Relaxed surfaces of AlCu3Ge4Li7 (P-43m)

Miller indices refer to the conventional cell with roughly a = 5.9 Å. A slab's termination, or an adsorbate's site, needn't be the most stable one. Unless it was free, the lattice is the bulk crystal's, which may come from another functional.

A (111) slab (3 Al, 9 Cu, 12 Ge and 21 Li atoms), relaxed in r2SCAN+rVV10 with the first 21 atoms held:
45
Lattice="8.3697 0 0 4.1848 7.2483 0 0 0 23.6506" pbc="T T F"
Li 8.37 2.093 9.747
Li 5.998 6.202 9.747
Li 10.742 6.202 9.747
Li 4.185 0 10.487
Li 2.092 3.624 10.487
Li 6.277 3.624 10.487
Ge 2.005 1.158 11.306
Ge 6.364 1.158 11.306
Ge 4.185 4.933 11.306
Ge 8.37 4.832 11.448
Al 4.185 2.416 12.195
Cu 8.37 2.416 12.195
Cu 6.277 6.04 12.195
Cu 10.462 6.04 12.195
Li 0 0 12.707
Li 6.557 3.786 13.164
Li 10.183 3.786 13.164
Li 8.37 6.926 13.164
Li 2.092 1.208 13.904
Li 6.277 1.208 13.904
Li 4.185 4.832 13.904
Li 8.37 2.402 6.97
Li 6.265 6.047 6.97
Li 10.475 6.047 6.97
Ge 4.185 0.082 7.944
Ge 2.164 3.583 7.944
Ge 6.206 3.583 7.944
Ge 0 0 8.18
Cu 2.085 1.204 8.58
Cu 6.285 1.204 8.58
Cu 4.185 4.841 8.58
Al 8.37 4.832 8.711
Li 4.185 2.416 9.232
Ge 8.37 2.487 14.997
Ge 6.338 6.005 14.997
Ge 10.401 6.005 14.997
Ge 4.185 2.416 15.066
Cu 4.185 0.043 15.44
Cu 2.13 3.603 15.44
Cu 6.24 3.603 15.44
Al 0 0 15.485
Li 8.37 4.832 16.215
Li 2.178 1.258 16.555
Li 6.191 1.258 16.555
Li 4.185 4.733 16.555

A (111) slab (6 Al, 18 Cu, 24 Ge and 42 Li atoms), relaxed in r2SCAN+rVV10 with the first 36 atoms held:
90
Lattice="8.3697 0 0 0 14.4967 0 0 0 24.3907" pbc="T T F"
Li 4.185 0.323 10.487
Li 2.372 3.463 10.487
Li 5.998 3.463 10.487
Li 0 7.571 10.487
Li 1.813 10.711 10.487
Li 6.557 10.711 10.487
Li 0 2.416 11.227
Li 2.092 6.04 11.227
Li 6.277 6.04 11.227
Li 4.185 9.664 11.227
Li 2.092 13.289 11.227
Li 6.277 13.289 11.227
Ge 2.18 1.258 12.046
Ge 6.19 1.258 12.046
Ge 4.185 4.732 12.046
Ge 2.005 8.507 12.046
Ge 6.364 8.507 12.046
Ge 0 11.98 12.046
Ge 0 4.832 12.188
Ge 4.185 12.081 12.188
Al 0 0 12.935
Cu 4.185 0 12.935
Cu 2.092 3.624 12.935
Cu 6.277 3.624 12.935
Cu 0 7.248 12.935
Al 4.185 7.248 12.935
Cu 2.092 10.873 12.935
Cu 6.277 10.873 12.935
Li 4.185 2.416 13.447
Li 0 9.664 13.447
Li 0 2.739 13.904
Li 1.813 5.879 13.904
Li 6.557 5.879 13.904
Li 4.185 9.987 13.904
Li 2.372 13.127 13.904
Li 5.998 13.127 13.904
Li 1.64 0.949 7.129
Li 6.73 0.949 7.129
Li 0 12.801 7.126
Li 2.162 3.729 7.709
Li 6.207 3.729 7.709
Li 0 7.301 7.731
Li 2.154 10.785 7.746
Li 6.216 10.785 7.746
Li 4.185 14.383 7.758
Ge 0 2.352 8.595
Ge 2.025 13.301 8.624
Ge 6.345 13.301 8.624
Ge 4.185 2.363 8.732
Ge 2.17 6.11 8.732
Ge 6.199 6.11 8.732
Ge 4.185 9.55 8.732
Ge 0 9.679 8.921
Cu 4.185 4.814 9.314
Al 0 4.828 9.43
Cu 2.084 8.461 9.369
Cu 6.286 8.461 9.369
Cu 2.106 1.206 9.525
Cu 6.263 1.206 9.525
Cu 0 12.057 9.499
Al 4.185 12.072 9.479
Li 0 0 9.963
Li 4.185 7.234 10.054
Li 0 12.106 14.639
Li 2.1 1.197 14.651
Li 6.27 1.197 14.651
Li 4.185 4.826 14.783
Li 2.091 8.486 14.806
Li 6.279 8.486 14.806
Ge 0 7.132 15.553
Ge 4.185 7.268 15.553
Ge 1.999 3.661 15.655
Ge 6.371 3.661 15.655
Ge 2.135 10.933 15.72
Ge 6.235 10.933 15.72
Ge 4.185 14.494 15.849
Ge 0 0.008 15.854
Cu 2.175 6.085 16.135
Cu 6.194 6.085 16.135
Cu 0 2.376 16.168
Al 0 9.588 16.232
Cu 4.185 9.602 16.163
Cu 2.065 13.329 16.193
Cu 6.304 13.329 16.193
Al 4.185 2.54 16.272
Li 0 4.854 16.915
Li 4.185 12.081 16.957
Li 2.016 1.187 17.322
Li 6.353 1.187 17.322
Li 0 12.164 17.288

A (110) slab (3 Al, 9 Cu, 12 Ge and 21 Li atoms), relaxed in r2SCAN+rVV10 with the first 15 atoms held:
45
Lattice="5.9182 0 0 0 8.3697 0 0 0 24.8815" pbc="T T F"
Cu 0 0 11.255
Li 1.677 1.813 11.255
Ge 4.377 2.005 11.255
Al 0 4.185 11.255
Li 2.959 4.185 11.255
Ge 4.377 6.364 11.255
Li 1.677 6.557 11.255
Li 4.241 0 13.068
Ge 1.541 0 13.26
Li 0 2.092 13.347
Cu 2.959 2.092 13.347
Li 0 6.277 13.347
Cu 2.959 6.277 13.347
Ge 1.541 4.185 13.434
Li 4.241 4.185 13.627
Li 1.602 2.426 6.868
Li 1.602 5.944 6.868
Li 3.033 0 6.987
Al 5.83 0 7.148
Ge 4.489 2.156 7.099
Ge 4.489 6.214 7.099
Cu 5.687 4.185 7.356
Ge 1.543 4.185 9.042
Cu 2.934 2.074 9.092
Li 4.179 4.185 9.087
Cu 2.934 6.296 9.092
Ge 1.565 0 9.208
Li 0.04 2.088 9.216
Li 0.04 6.281 9.216
Li 4.25 0 9.454
Li 1.6 2.316 15.308
Li 1.6 6.053 15.308
Li 2.969 0 15.409
Al 0.036 0 15.491
Ge 4.399 2.182 15.521
Cu 0.02 4.185 15.509
Ge 4.399 6.188 15.521
Cu 2.753 2.052 17.337
Ge 1.693 4.185 17.306
Li 4.208 4.185 17.274
Cu 2.753 6.318 17.337
Ge 1.551 0 17.623
Li 0.147 2.157 17.662
Li 0.147 6.213 17.662
Li 4.284 0 17.769

A (221) slab (6 Al, 18 Cu, 24 Ge and 42 Li atoms), relaxed in r2SCAN+rVV10 with the first 38 atoms held:
90
Lattice="8.3697 0 0 4.1848 12.5545 0 0 0 26.5355" pbc="T T F"
Al 4.185 4.185 11.015
Cu 8.37 4.185 11.015
Li 6.277 10.462 11.015
Li 10.462 10.462 11.015
Ge 4.185 11.944 11.447
Li 6.557 5.766 11.575
Li 10.183 5.766 11.575
Ge 8.37 11.886 11.611
Cu 2.092 0.697 12.002
Cu 6.277 0.697 12.002
Li 4.185 6.975 12.002
Li 8.37 1.999 12.166
Ge 6.364 8.312 12.475
Ge 10.375 8.312 12.475
Li 4.185 1.813 12.693
Li 2.092 3.487 12.988
Li 6.277 3.487 12.988
Al 4.185 9.765 12.988
Cu 8.37 9.765 12.988
Ge 8.37 4.969 13.42
Li 6.557 11.346 13.547
Li 10.183 11.346 13.547
Ge 4.185 4.911 13.584
Li 0 0 13.975
Cu 2.092 6.277 13.975
Cu 6.277 6.277 13.975
Li 8.37 7.579 14.138
Ge 2.18 1.337 14.447
Ge 6.19 1.337 14.447
Li 4.185 7.393 14.665
Cu 4.185 2.79 14.961
Al 8.37 2.79 14.961
Li 6.277 9.067 14.961
Li 10.462 9.067 14.961
Ge 8.37 10.549 15.393
Li 2.372 4.371 15.52
Li 5.998 4.371 15.52
Ge 4.185 10.491 15.557
Li 6.233 11.846 7.01
Li 10.514 11.845 7.009
Ge 4.189 0.827 7.616
Ge 8.374 0.813 7.923
Li 8.373 8.247 7.949
Cu 2.123 1.818 8.175
Cu 6.254 1.819 8.173
Li 4.189 3.437 8.351
Ge 6.197 9.711 8.598
Ge 10.549 9.711 8.598
Li 8.372 3.265 8.691
Li 2.04 5.139 8.836
Li 6.333 5.141 8.835
Cu 4.188 11.114 8.853
Al 8.373 11.102 8.888
Ge 4.186 6.314 9.497
Li 6.109 12.541 9.676
Li 10.634 12.542 9.674
Ge 8.371 6.34 9.763
Cu 6.286 7.63 9.869
Cu 10.457 7.629 9.869
Li 4.186 1.418 10.135
Li 4.187 8.948 10.169
Ge 1.992 2.797 10.402
Ge 6.378 2.797 10.401
Li 8.37 8.834 10.678
Li 4.187 0.536 15.958
Li 8.37 5.603 15.96
Cu 6.292 11.808 15.996
Cu 10.452 11.807 15.996
Li 8.371 0.394 16.476
Ge 6.234 7.006 16.697
Ge 10.504 7.01 16.702
Cu 4.186 8.344 16.701
Li 2.112 2.119 16.882
Li 6.258 2.12 16.881
Al 8.368 8.446 16.861
Ge 8.371 3.543 17.732
Ge 4.185 3.624 17.725
Li 5.919 9.9 17.726
Li 10.821 9.896 17.727
Cu 2.051 4.806 17.778
Cu 6.321 4.804 17.778
Li 8.371 11.162 18.007
Li 4.186 6.234 18.187
Ge 2.004 0.002 18.423
Ge 6.367 0.002 18.421
Li 8.37 6.261 18.538
Al 4.186 1.211 18.64
Cu 8.371 1.274 18.631
Li 2.028 2.738 19.422
Li 6.346 2.737 19.422

A (100) slab (4 Al, 12 Cu, 16 Ge and 28 Li atoms), relaxed in r2SCAN+rVV10:
60
Lattice="8.3697 0 0 0 8.3697 0 0 0 25.9765" pbc="T T F"
Li 4.185 4.185 6.852
Cu 6.186 2.149 7.6
Cu 2.184 6.221 7.6
Li 2.025 0.393 7.927
Li 6.345 7.977 7.927
Li 1.788 3.867 8.232
Li 6.582 4.503 8.232
Ge 4.051 2.09 8.458
Ge 8.311 2.111 8.548
Ge 0.058 6.259 8.548
Ge 4.318 6.28 8.458
Cu 4.185 0 9.829
Cu 0 4.185 10.001
Al 4.185 4.185 10.003
Al 0 0 10.051
Li 2.059 2.053 10.088
Li 6.203 2.07 10.087
Li 2.167 6.3 10.087
Li 6.311 6.316 10.088
Ge 6.185 0.012 11.601
Ge 1.99 4.183 11.581
Ge 6.38 4.187 11.581
Ge 2.184 8.358 11.601
Li 4.173 1.752 11.675
Li 8.344 2.361 11.688
Li 0.026 6.009 11.688
Li 4.197 6.618 11.675
Li 0 0 13.018
Cu 2.091 2.077 12.986
Cu 6.262 2.094 12.991
Li 4.185 4.185 12.958
Cu 2.108 6.276 12.991
Cu 6.279 6.293 12.986
Li 5.937 0.012 14.302
Li 1.824 4.159 14.288
Li 6.546 4.211 14.288
Li 2.433 8.358 14.302
Ge 4.173 2.001 14.375
Ge 8.368 2.195 14.396
Ge 0.002 6.175 14.396
Ge 4.197 6.369 14.375
Li 2.115 2.018 15.89
Li 6.238 2.126 15.888
Al 4.185 4.185 15.926
Li 2.131 6.244 15.888
Li 6.255 6.351 15.89
Al 0 0 15.973
Cu 0 4.185 15.976
Cu 4.185 0 16.148
Ge 2.074 4.127 17.429
Ge 6.296 4.243 17.429
Ge 6.275 0.133 17.518
Ge 2.095 8.236 17.518
Li 8.052 2.397 17.745
Li 0.318 5.973 17.745
Li 4.578 2.16 18.05
Li 3.792 6.21 18.05
Cu 2.036 2.001 18.376
Cu 6.333 6.369 18.376
Li 0 0 19.125
